Relaxed surfaces of Ti2O3 (Immm)

Miller indices refer to the conventional cell with roughly a = 3.1 Å, b = 3.8 Å, c = 9.6 Å. A slab's termination, or an adsorbate's site, needn't be the most stable one. Unless it was free, the lattice is the bulk crystal's, which may come from another functional.

A (103) slab with NH3 added as an adsorbate (3 H, 1 N, 96 O and 64 Ti atoms), relaxed in r2SCAN+U with the first 40 atoms held:
164
Lattice="7.6704 0 0 0 26.5741 0 0 0 21.7259" pbc="T T F"
O 3.814 5.854 6.031
O 0.021 6.004 6.015
O 1.893 12.488 6.037
O 5.775 12.652 6.013
O 7.659 19.133 6.033
O 3.848 19.292 6.003
O 5.731 25.784 6.029
O 1.937 25.939 6.014
Ti 1.909 1.467 6.32
Ti 5.745 1.476 6.301
Ti 3.825 8.116 6.306
Ti 7.662 8.111 6.316
Ti 5.745 14.747 6.319
Ti 1.908 14.763 6.301
O 5.731 16.693 6.349
Ti 3.832 21.407 6.311
Ti 7.666 21.397 6.3
O 3.823 23.344 6.347
O 1.903 3.409 6.351
O 5.824 3.503 6.377
Ti 1.899 5.501 6.417
Ti 5.693 5.507 6.418
O 3.921 10.146 6.382
O 7.648 10.051 6.353
Ti 3.764 12.142 6.42
Ti 7.645 12.143 6.42
O 1.967 16.785 6.381
Ti 1.898 18.805 6.416
Ti 5.758 18.783 6.41
O 0.072 23.433 6.383
Ti 3.815 25.433 6.414
Ti 7.605 25.436 6.418
O 3.883 1.045 6.466
O 7.616 1.038 6.466
O 1.967 7.685 6.468
O 5.697 7.676 6.472
O 0.048 14.33 6.471
O 3.778 14.32 6.468
O 1.867 20.974 6.468
O 5.806 20.965 6.462
O 1.921 1.352 8.342
O 0.001 7.988 8.341
O 5.757 14.636 8.341
O 3.838 21.273 8.333
O 5.749 1.344 8.355
Ti 1.911 3.521 8.384
Ti 5.751 3.525 8.372
O 3.832 7.991 8.363
Ti 3.822 10.172 8.376
Ti 7.662 10.164 8.387
O 1.916 14.626 8.359
Ti 1.916 16.814 8.371
Ti 5.758 16.806 8.381
O 7.666 21.282 8.36
Ti 3.821 23.451 8.385
Ti 7.659 23.463 8.373
O 1.917 5.591 8.479
O 5.762 5.603 8.483
O 3.847 12.246 8.483
O 7.644 12.232 8.482
O 1.957 18.892 8.483
O 5.742 18.876 8.468
O 3.82 25.52 8.475
O 7.66 25.535 8.487
Ti 3.843 1.012 8.642
Ti 7.667 1.015 8.639
Ti 1.919 7.656 8.648
Ti 5.741 7.661 8.64
Ti 0.009 14.299 8.648
Ti 3.832 14.305 8.635
Ti 1.902 20.946 8.643
Ti 5.753 20.946 8.638
O 0.006 3.153 8.705
O 3.833 3.153 8.708
O 1.909 9.797 8.699
O 5.755 9.79 8.715
O 0.002 16.442 8.7
O 3.842 16.435 8.712
O 1.916 23.078 8.707
O 5.744 23.082 8.701
O 1.918 3.493 10.522
O 5.744 3.497 10.523
O 3.835 10.145 10.525
O 7.664 10.136 10.525
O 1.922 16.774 10.531
O 5.751 16.783 10.512
O 3.836 23.43 10.514
O 7.661 23.419 10.533
Ti 1.905 5.627 10.589
Ti 5.752 5.634 10.582
Ti 0.003 12.271 10.591
Ti 3.822 12.281 10.582
Ti 1.914 18.918 10.586
Ti 5.76 18.913 10.579
Ti 3.842 25.559 10.593
Ti 7.654 25.558 10.596
O 0.018 1.043 10.743
O 3.84 1.059 10.749
O 1.925 7.685 10.749
O 7.661 14.329 10.75
O 1.931 20.976 10.747
O 5.732 20.98 10.742
Ti 3.837 3.125 10.844
O 5.756 7.702 10.755
Ti 5.74 9.771 10.845
O 3.871 14.342 10.752
Ti 3.837 16.411 10.843
Ti 5.743 23.055 10.846
Ti 7.665 3.119 10.855
O 3.832 5.297 10.883
O 7.668 5.308 10.871
Ti 1.911 9.76 10.86
O 1.916 11.941 10.868
O 5.754 11.946 10.895
Ti 0.007 16.406 10.858
O 0.001 18.593 10.867
O 3.836 18.58 10.885
Ti 1.906 23.057 10.857
O 1.919 25.23 10.863
O 5.75 25.225 10.897
O 5.799 18.888 12.745
Ti 0.03 1.136 12.806
Ti 3.846 1.148 12.806
O 7.614 3.15 12.85
O 1.86 5.595 12.771
O 5.796 5.618 12.755
Ti 1.874 7.778 12.815
Ti 5.746 7.787 12.813
O 1.982 9.79 12.849
O 0.056 12.238 12.774
O 3.787 12.263 12.753
Ti 0.033 14.416 12.815
Ti 3.839 14.431 12.812
O 7.603 16.43 12.85
O 1.859 18.887 12.77
Ti 1.85 21.078 12.805
Ti 5.733 21.053 12.799
O 0.051 25.532 12.786
O 3.792 25.557 12.764
O 3.849 3.242 12.879
Ti 3.835 5.179 12.905
Ti 7.665 5.173 12.924
O 5.732 9.878 12.882
Ti 1.92 11.819 12.928
Ti 5.747 11.815 12.916
O 3.853 16.522 12.877
Ti 0 18.45 12.924
Ti 3.835 18.465 12.906
O 2 23.075 12.858
O 5.733 23.137 12.866
Ti 1.919 25.126 12.908
Ti 5.748 25.081 12.997
O 5.738 0.688 13.206
O 1.929 0.793 13.213
O 3.848 7.285 13.219
O 7.655 7.443 13.201
O 5.738 13.926 13.228
O 1.93 14.088 13.196
O 3.856 20.56 13.225
O 7.653 20.722 13.207
N 5.749 24.832 15.242
H 4.913 24.342 15.54
H 6.54 24.261 15.517
H 5.8 25.712 15.743

A (103) slab with NH3 added as an adsorbate (3 H, 1 N, 96 O and 64 Ti atoms), relaxed in r2SCAN+U with the first 40 atoms held:
164
Lattice="7.6704 0 0 0 26.5741 0 0 0 21.7259" pbc="T T F"
O 3.814 5.854 6.031
O 0.021 6.004 6.015
O 1.893 12.488 6.037
O 5.775 12.652 6.013
O 7.659 19.133 6.033
O 3.848 19.292 6.003
O 5.731 25.784 6.029
O 1.937 25.939 6.014
Ti 1.909 1.467 6.32
Ti 5.745 1.476 6.301
Ti 3.825 8.116 6.306
Ti 7.662 8.111 6.316
Ti 5.745 14.747 6.319
Ti 1.908 14.763 6.301
O 5.731 16.693 6.349
Ti 3.832 21.407 6.311
Ti 7.666 21.397 6.3
O 3.823 23.344 6.347
O 1.903 3.409 6.351
O 5.824 3.503 6.377
Ti 1.899 5.501 6.417
Ti 5.693 5.507 6.418
O 3.921 10.146 6.382
O 7.648 10.051 6.353
Ti 3.764 12.142 6.42
Ti 7.645 12.143 6.42
O 1.967 16.785 6.381
Ti 1.898 18.805 6.416
Ti 5.758 18.783 6.41
O 0.072 23.433 6.383
Ti 3.815 25.433 6.414
Ti 7.605 25.436 6.418
O 3.883 1.045 6.466
O 7.616 1.038 6.466
O 1.967 7.685 6.468
O 5.697 7.676 6.472
O 0.048 14.33 6.471
O 3.778 14.32 6.468
O 1.867 20.974 6.468
O 5.806 20.965 6.462
O 1.919 1.354 8.342
O 0 7.987 8.342
O 5.755 14.634 8.343
O 3.838 21.28 8.331
O 5.748 1.348 8.354
Ti 1.908 3.519 8.383
Ti 5.748 3.525 8.371
O 3.831 7.994 8.364
Ti 3.827 10.172 8.374
Ti 7.664 10.161 8.384
O 1.916 14.618 8.36
Ti 1.922 16.823 8.37
Ti 5.746 16.816 8.382
O 7.668 21.275 8.359
Ti 3.826 23.45 8.384
Ti 7.666 23.456 8.373
O 1.901 5.592 8.479
O 5.754 5.604 8.483
O 3.85 12.244 8.487
O 7.643 12.228 8.478
O 1.951 18.881 8.47
O 5.722 18.871 8.455
O 3.825 25.525 8.472
O 7.658 25.537 8.484
Ti 3.842 1.012 8.641
Ti 7.665 1.016 8.639
Ti 1.923 7.651 8.644
Ti 5.744 7.657 8.64
Ti 0.007 14.3 8.645
Ti 3.831 14.309 8.642
Ti 1.911 20.937 8.644
Ti 5.759 20.935 8.642
O 0.004 3.156 8.705
O 3.829 3.157 8.708
O 1.913 9.795 8.702
O 5.756 9.789 8.718
O 0.001 16.438 8.711
O 3.835 16.433 8.721
O 1.921 23.082 8.703
O 5.75 23.079 8.707
O 1.914 3.493 10.522
O 5.74 3.501 10.522
O 3.83 10.139 10.532
O 7.667 10.133 10.525
O 5.752 16.773 10.512
O 3.837 23.444 10.514
O 7.663 23.431 10.532
Ti 1.902 5.62 10.587
Ti 5.747 5.63 10.583
Ti 0.005 12.264 10.584
Ti 3.826 12.286 10.575
O 1.913 16.754 10.572
Ti 1.883 18.926 10.622
Ti 5.799 18.926 10.612
Ti 0.001 25.565 10.584
Ti 3.822 25.566 10.585
O 0.006 1.05 10.743
O 3.85 1.064 10.749
O 1.928 7.686 10.75
O 1.957 20.987 10.742
O 5.73 21.003 10.746
Ti 3.834 3.122 10.843
O 5.752 7.701 10.755
Ti 1.919 9.751 10.845
Ti 5.746 9.764 10.845
O 3.877 14.337 10.764
O 7.649 14.33 10.753
Ti 0.005 16.434 10.814
O 0.008 18.568 10.815
Ti 5.749 23.063 10.843
Ti 7.661 3.118 10.855
O 3.826 5.297 10.888
O 7.665 5.315 10.871
O 1.919 11.949 10.864
O 5.75 11.937 10.902
Ti 3.841 16.43 10.855
O 3.843 18.572 10.904
Ti 1.911 23.056 10.854
O 5.751 25.241 10.889
O 1.917 25.25 10.864
O 0.059 12.196 12.734
O 1.891 18.906 12.714
O 5.818 18.946 12.692
O 3.782 25.557 12.746
Ti 0.032 1.126 12.812
Ti 3.832 1.136 12.811
O 7.59 3.146 12.848
O 1.858 5.576 12.771
O 5.792 5.611 12.754
Ti 1.902 7.734 12.815
Ti 5.769 7.767 12.815
O 3.778 12.259 12.778
Ti 0.067 14.27 12.801
Ti 3.855 14.43 12.82
Ti 1.942 21.074 12.81
Ti 5.772 21.096 12.808
O 1.979 23.096 12.846
O 0.053 25.533 12.771
O 3.85 3.229 12.879
Ti 3.836 5.154 12.912
Ti 7.662 5.151 12.925
O 1.904 9.768 12.862
O 5.714 9.858 12.883
Ti 1.966 11.718 12.916
Ti 5.745 11.786 12.925
O 7.34 16.395 12.909
O 3.978 16.514 12.887
Ti 3.855 18.493 12.931
O 5.721 23.182 12.879
Ti 1.914 25.099 12.925
Ti 5.745 25.111 12.916
H 6.394 16.424 13.133
O 5.735 0.649 13.219
O 1.925 0.812 13.192
O 3.829 7.274 13.222
O 7.653 7.434 13.195
O 5.756 13.894 13.237
O 1.932 14.124 13.196
O 3.856 20.594 13.22
O 0.002 20.802 13.191
Ti 0.012 18.664 13.259
N 0.008 18.444 15.201
H 0.05 17.552 15.68
H 0.014 19.177 15.9

A (103) slab with NH3 added as an adsorbate (3 H, 1 N, 96 O and 64 Ti atoms), relaxed in r2SCAN+U with the first 40 atoms held:
164
Lattice="7.6704 0 0 0 26.5741 0 0 0 21.7259" pbc="T T F"
O 3.814 5.854 6.031
O 0.021 6.004 6.015
O 1.893 12.488 6.037
O 5.775 12.652 6.013
O 7.659 19.133 6.033
O 3.848 19.292 6.003
O 5.731 25.784 6.029
O 1.937 25.939 6.014
Ti 1.909 1.467 6.32
Ti 5.745 1.476 6.301
Ti 3.825 8.116 6.306
Ti 7.662 8.111 6.316
Ti 5.745 14.747 6.319
Ti 1.908 14.763 6.301
O 5.731 16.693 6.349
Ti 3.832 21.407 6.311
Ti 7.666 21.397 6.3
O 3.823 23.344 6.347
O 1.903 3.409 6.351
O 5.824 3.503 6.377
Ti 1.899 5.501 6.417
Ti 5.693 5.507 6.418
O 3.921 10.146 6.382
O 7.648 10.051 6.353
Ti 3.764 12.142 6.42
Ti 7.645 12.143 6.42
O 1.967 16.785 6.381
Ti 1.898 18.805 6.416
Ti 5.758 18.783 6.41
O 0.072 23.433 6.383
Ti 3.815 25.433 6.414
Ti 7.605 25.436 6.418
O 3.883 1.045 6.466
O 7.616 1.038 6.466
O 1.967 7.685 6.468
O 5.697 7.676 6.472
O 0.048 14.33 6.471
O 3.778 14.32 6.468
O 1.867 20.974 6.468
O 5.806 20.965 6.462
O 1.922 1.352 8.343
O 0 7.988 8.341
O 5.758 14.635 8.34
O 3.839 21.276 8.332
O 5.749 1.344 8.355
Ti 1.912 3.522 8.384
Ti 5.752 3.527 8.372
O 3.832 7.99 8.364
Ti 3.821 10.173 8.376
Ti 7.661 10.164 8.387
O 1.917 14.626 8.358
Ti 1.919 16.816 8.372
Ti 5.761 16.807 8.383
O 7.666 21.283 8.361
Ti 3.82 23.448 8.385
Ti 7.66 23.459 8.372
O 1.921 5.591 8.479
O 5.764 5.603 8.483
O 3.844 12.246 8.483
O 7.637 12.231 8.482
O 1.963 18.892 8.481
O 5.738 18.877 8.465
O 3.823 25.521 8.473
O 7.657 25.537 8.485
Ti 3.844 1.014 8.642
Ti 7.668 1.018 8.638
Ti 1.918 7.656 8.648
Ti 5.74 7.661 8.641
Ti 0.012 14.301 8.65
Ti 3.834 14.308 8.636
Ti 1.903 20.941 8.643
Ti 5.753 20.94 8.64
O 0.008 3.154 8.703
O 3.834 3.153 8.708
O 1.908 9.796 8.699
O 5.754 9.789 8.716
O 0.005 16.443 8.696
O 3.844 16.434 8.714
O 1.915 23.079 8.706
O 5.745 23.081 8.707
O 1.919 3.49 10.521
O 5.745 3.497 10.522
O 3.834 10.145 10.525
O 7.664 10.135 10.526
O 1.925 16.771 10.532
O 5.749 16.784 10.512
O 3.836 23.435 10.514
O 7.66 23.422 10.533
Ti 1.906 5.626 10.59
Ti 5.753 5.634 10.583
Ti 0.003 12.271 10.589
Ti 3.823 12.284 10.581
Ti 1.895 18.915 10.593
Ti 5.778 18.915 10.588
Ti 0 25.561 10.584
Ti 3.823 25.562 10.584
O 0.014 1.042 10.744
O 1.923 7.683 10.749
O 7.665 14.324 10.748
O 1.935 20.977 10.748
O 3.853 1.057 10.751
Ti 3.839 3.125 10.845
O 5.754 7.702 10.755
Ti 5.738 9.772 10.846
O 3.873 14.345 10.754
Ti 3.841 16.42 10.846
O 5.73 20.991 10.75
Ti 5.742 23.055 10.844
Ti 7.667 3.119 10.855
O 3.832 5.296 10.886
O 7.669 5.304 10.873
Ti 1.91 9.76 10.859
O 1.917 11.939 10.868
O 5.754 11.946 10.895
Ti 0.01 16.408 10.859
O 0.001 18.583 10.86
O 3.837 18.587 10.883
Ti 1.905 23.048 10.854
O 1.918 25.232 10.866
O 5.752 25.231 10.889
O 5.804 18.911 12.737
O 3.788 25.552 12.75
Ti 0.045 1.134 12.811
Ti 3.844 1.143 12.812
O 7.595 3.144 12.847
O 1.858 5.592 12.773
O 5.797 5.617 12.755
Ti 1.865 7.779 12.817
Ti 5.741 7.787 12.813
O 1.989 9.786 12.85
O 0.06 12.239 12.775
O 3.787 12.265 12.754
Ti 0.051 14.419 12.809
Ti 3.851 14.434 12.811
O 7.576 16.418 12.838
O 1.855 18.895 12.759
Ti 1.852 21.078 12.806
Ti 5.736 21.075 12.807
O 2.008 23.077 12.849
O 0.057 25.526 12.775
O 3.85 3.237 12.878
Ti 3.835 5.178 12.908
Ti 7.664 5.17 12.927
O 5.733 9.88 12.882
Ti 1.924 11.817 12.927
Ti 5.751 11.819 12.916
O 3.853 16.534 12.889
Ti 3.836 18.482 12.894
O 5.726 23.171 12.881
Ti 1.92 25.104 12.921
Ti 5.749 25.106 12.913
Ti 7.667 18.461 13.011
O 5.737 0.644 13.22
O 1.932 0.796 13.201
O 3.849 7.282 13.22
O 7.654 7.442 13.203
O 5.734 13.927 13.238
O 1.935 14.089 13.213
O 3.856 20.57 13.234
O 7.651 20.755 13.219
N 7.65 18.185 15.25
H 6.842 17.613 15.466
H 0.794 17.656 15.537
H 7.595 19.03 15.807

A (103) slab with NH3 added as an adsorbate (3 H, 1 N, 96 O and 64 Ti atoms), relaxed in r2SCAN+U with the first 40 atoms held:
164
Lattice="7.6704 0 0 0 26.5741 0 0 0 21.7259" pbc="T T F"
O 3.814 5.854 6.031
O 0.021 6.004 6.015
O 1.893 12.488 6.037
O 5.775 12.652 6.013
O 7.659 19.133 6.033
O 3.848 19.292 6.003
O 5.731 25.784 6.029
O 1.937 25.939 6.014
Ti 1.909 1.467 6.32
Ti 5.745 1.476 6.301
Ti 3.825 8.116 6.306
Ti 7.662 8.111 6.316
Ti 5.745 14.747 6.319
Ti 1.908 14.763 6.301
O 5.731 16.693 6.349
Ti 3.832 21.407 6.311
Ti 7.666 21.397 6.3
O 3.823 23.344 6.347
O 1.903 3.409 6.351
O 5.824 3.503 6.377
Ti 1.899 5.501 6.417
Ti 5.693 5.507 6.418
O 3.921 10.146 6.382
O 7.648 10.051 6.353
Ti 3.764 12.142 6.42
Ti 7.645 12.143 6.42
O 1.967 16.785 6.381
Ti 1.898 18.805 6.416
Ti 5.758 18.783 6.41
O 0.072 23.433 6.383
Ti 3.815 25.433 6.414
Ti 7.605 25.436 6.418
O 3.883 1.045 6.466
O 7.616 1.038 6.466
O 1.967 7.685 6.468
O 5.697 7.676 6.472
O 0.048 14.33 6.471
O 3.778 14.32 6.468
O 1.867 20.974 6.468
O 5.806 20.965 6.462
O 1.922 1.352 8.343
O 0 7.988 8.341
O 5.758 14.635 8.34
O 3.839 21.276 8.333
O 5.749 1.344 8.355
Ti 1.912 3.522 8.383
Ti 5.752 3.527 8.371
O 3.832 7.99 8.363
Ti 3.822 10.173 8.376
Ti 7.661 10.164 8.387
O 1.917 14.626 8.358
Ti 1.92 16.817 8.371
Ti 5.761 16.807 8.383
O 7.665 21.284 8.361
Ti 3.82 23.448 8.384
Ti 7.659 23.459 8.372
O 1.921 5.591 8.48
O 5.764 5.603 8.483
O 3.844 12.246 8.483
O 7.637 12.231 8.482
O 1.963 18.892 8.48
O 5.738 18.876 8.465
O 3.823 25.521 8.473
O 7.657 25.537 8.485
Ti 3.844 1.014 8.641
Ti 7.668 1.018 8.638
Ti 1.918 7.656 8.648
Ti 5.74 7.661 8.64
Ti 0.013 14.3 8.649
Ti 3.835 14.308 8.635
Ti 1.902 20.94 8.643
Ti 5.753 20.94 8.639
O 0.008 3.154 8.703
O 3.834 3.154 8.708
O 1.908 9.796 8.7
O 5.754 9.789 8.716
O 0.005 16.444 8.697
O 3.844 16.434 8.713
O 1.915 23.08 8.706
O 5.744 23.082 8.707
O 1.919 3.49 10.522
O 5.744 3.497 10.522
O 3.834 10.144 10.525
O 7.664 10.134 10.526
O 1.925 16.77 10.531
O 5.749 16.784 10.51
O 3.835 23.435 10.515
O 7.66 23.422 10.534
Ti 1.906 5.626 10.59
Ti 5.752 5.634 10.583
Ti 0.003 12.271 10.589
Ti 3.823 12.283 10.58
Ti 1.896 18.914 10.594
Ti 5.776 18.914 10.588
Ti 0 25.561 10.583
Ti 3.822 25.563 10.583
O 0.014 1.042 10.744
O 1.923 7.683 10.749
O 7.666 14.323 10.748
O 1.934 20.976 10.747
O 5.729 20.991 10.748
O 3.852 1.058 10.751
Ti 3.839 3.125 10.845
O 5.754 7.702 10.755
Ti 5.739 9.772 10.846
O 3.874 14.344 10.754
Ti 3.842 16.419 10.845
Ti 5.742 23.055 10.844
Ti 7.667 3.119 10.854
O 3.832 5.296 10.885
O 7.668 5.305 10.872
Ti 1.911 9.759 10.859
O 1.917 11.94 10.868
O 5.754 11.946 10.895
Ti 0.011 16.408 10.859
O 0 18.583 10.861
O 3.836 18.586 10.882
Ti 1.904 23.048 10.853
O 1.918 25.232 10.865
O 5.751 25.232 10.889
O 5.799 18.91 12.734
O 3.787 25.552 12.749
Ti 0.045 1.135 12.81
Ti 3.844 1.143 12.811
O 7.595 3.144 12.847
O 1.858 5.592 12.772
O 5.796 5.616 12.754
Ti 1.864 7.779 12.815
Ti 5.74 7.786 12.813
O 1.989 9.786 12.85
O 0.061 12.239 12.775
O 3.788 12.263 12.752
Ti 0.053 14.418 12.808
Ti 3.853 14.433 12.81
O 7.575 16.413 12.837
O 1.856 18.894 12.758
Ti 1.844 21.08 12.805
Ti 5.732 21.075 12.804
O 0.057 25.526 12.774
O 3.849 3.237 12.879
Ti 3.835 5.178 12.907
Ti 7.663 5.17 12.926
O 5.734 9.88 12.883
Ti 1.925 11.816 12.927
Ti 5.751 11.819 12.916
O 3.854 16.532 12.888
Ti 3.834 18.483 12.893
O 2.006 23.075 12.85
O 5.726 23.171 12.88
Ti 1.92 25.103 12.92
Ti 5.749 25.107 12.912
Ti 7.663 18.462 13.008
O 5.737 0.644 13.219
O 1.931 0.796 13.199
O 3.85 7.281 13.219
O 7.653 7.441 13.202
O 5.735 13.925 13.239
O 1.936 14.087 13.212
O 3.856 20.569 13.229
O 7.647 20.75 13.216
N 7.647 18.102 15.226
H 6.852 17.496 15.4
H 0.802 17.559 15.455
H 7.596 18.894 15.856

A (103) slab (96 O and 64 Ti atoms), relaxed in r2SCAN+U with the first 40 atoms held:
160
Lattice="7.6704 0 0 0 26.5741 0 0 0 21.7259" pbc="T T F"
O 3.814 5.854 6.031
O 0.021 6.004 6.015
O 1.893 12.488 6.037
O 5.775 12.652 6.013
O 7.659 19.133 6.033
O 3.848 19.292 6.003
O 5.731 25.784 6.029
O 1.937 25.939 6.014
Ti 1.909 1.467 6.32
Ti 5.745 1.476 6.301
Ti 3.825 8.116 6.306
Ti 7.662 8.111 6.316
Ti 5.745 14.747 6.319
Ti 1.908 14.763 6.301
O 5.731 16.693 6.349
Ti 3.832 21.407 6.311
Ti 7.666 21.397 6.3
O 3.823 23.344 6.347
O 1.903 3.409 6.351
O 5.824 3.503 6.377
Ti 1.899 5.501 6.417
Ti 5.693 5.507 6.418
O 3.921 10.146 6.382
O 7.648 10.051 6.353
Ti 3.764 12.142 6.42
Ti 7.645 12.143 6.42
O 1.967 16.785 6.381
Ti 1.898 18.805 6.416
Ti 5.758 18.783 6.41
O 0.072 23.433 6.383
Ti 3.815 25.433 6.414
Ti 7.605 25.436 6.418
O 3.883 1.045 6.466
O 7.616 1.038 6.466
O 1.967 7.685 6.468
O 5.697 7.676 6.472
O 0.048 14.33 6.471
O 3.778 14.32 6.468
O 1.867 20.974 6.468
O 5.806 20.965 6.462
O 1.922 1.351 8.343
O 0.001 7.988 8.341
O 5.758 14.636 8.34
O 3.838 21.274 8.333
O 5.749 1.343 8.355
Ti 1.912 3.521 8.384
Ti 5.752 3.526 8.372
O 3.832 7.99 8.363
Ti 3.821 10.172 8.376
Ti 7.661 10.164 8.387
O 1.916 14.627 8.358
Ti 1.917 16.814 8.371
Ti 5.759 16.806 8.382
O 7.665 21.284 8.36
Ti 3.82 23.449 8.384
Ti 7.659 23.461 8.372
O 1.92 5.59 8.48
O 5.764 5.602 8.483
O 3.845 12.246 8.483
O 7.642 12.232 8.482
O 1.958 18.893 8.483
O 5.743 18.877 8.469
O 3.823 25.52 8.473
O 7.657 25.536 8.486
Ti 3.844 1.014 8.642
Ti 7.668 1.018 8.639
Ti 1.918 7.655 8.648
Ti 5.74 7.661 8.641
Ti 0.011 14.299 8.649
Ti 3.833 14.305 8.636
Ti 1.902 20.944 8.643
Ti 5.753 20.943 8.639
O 0.008 3.153 8.703
O 3.834 3.152 8.707
O 1.908 9.796 8.699
O 5.754 9.789 8.715
O 0.003 16.443 8.699
O 3.843 16.435 8.712
O 1.915 23.079 8.704
O 5.744 23.081 8.705
O 1.919 3.489 10.521
O 5.745 3.495 10.521
O 3.834 10.144 10.525
O 7.664 10.135 10.525
O 1.923 16.774 10.531
O 5.751 16.786 10.511
O 3.835 23.432 10.514
O 7.66 23.42 10.532
Ti 1.905 5.625 10.591
Ti 5.753 5.633 10.584
Ti 0.003 12.271 10.593
Ti 3.822 12.281 10.583
Ti 1.913 18.916 10.588
Ti 5.76 18.916 10.583
Ti 0 25.56 10.585
Ti 3.823 25.562 10.585
O 0.015 1.04 10.744
O 1.923 7.682 10.749
O 1.93 20.972 10.745
O 5.732 20.987 10.746
O 3.853 1.055 10.751
Ti 3.84 3.124 10.845
O 5.755 7.701 10.754
Ti 5.739 9.771 10.845
O 3.874 14.342 10.752
O 7.663 14.328 10.75
Ti 3.839 16.411 10.843
Ti 5.741 23.054 10.844
Ti 7.668 3.118 10.855
O 3.832 5.294 10.886
O 7.668 5.302 10.874
Ti 1.91 9.759 10.86
O 1.917 11.939 10.869
O 5.754 11.945 10.895
Ti 0.008 16.406 10.858
O 0 18.591 10.869
O 3.836 18.583 10.885
Ti 1.904 23.047 10.853
O 1.918 25.228 10.867
O 5.751 25.229 10.89
O 5.798 18.9 12.745
O 3.788 25.548 12.75
Ti 0.047 1.134 12.811
Ti 3.846 1.142 12.812
O 7.595 3.142 12.845
O 1.858 5.591 12.772
O 5.796 5.615 12.755
Ti 1.866 7.779 12.816
Ti 5.741 7.786 12.813
O 1.988 9.788 12.848
O 0.058 12.239 12.774
O 3.788 12.264 12.754
Ti 0.038 14.42 12.816
Ti 3.844 14.434 12.812
O 7.595 16.434 12.846
O 1.858 18.887 12.772
Ti 1.849 21.078 12.809
Ti 5.729 21.073 12.808
O 2.007 23.07 12.846
O 0.058 25.524 12.774
O 3.849 3.236 12.878
Ti 3.835 5.177 12.908
Ti 7.663 5.171 12.928
O 5.733 9.878 12.881
Ti 1.923 11.82 12.93
Ti 5.75 11.817 12.917
O 3.855 16.527 12.877
Ti 3.835 18.47 12.907
Ti 7.666 18.458 12.927
O 5.73 23.166 12.878
Ti 1.921 25.104 12.924
Ti 5.75 25.104 12.915
O 5.737 0.641 13.216
O 1.932 0.791 13.198
O 3.849 7.28 13.216
O 7.654 7.44 13.2
O 5.739 13.928 13.224
O 1.932 14.089 13.194
O 3.856 20.566 13.215
O 7.65 20.728 13.193
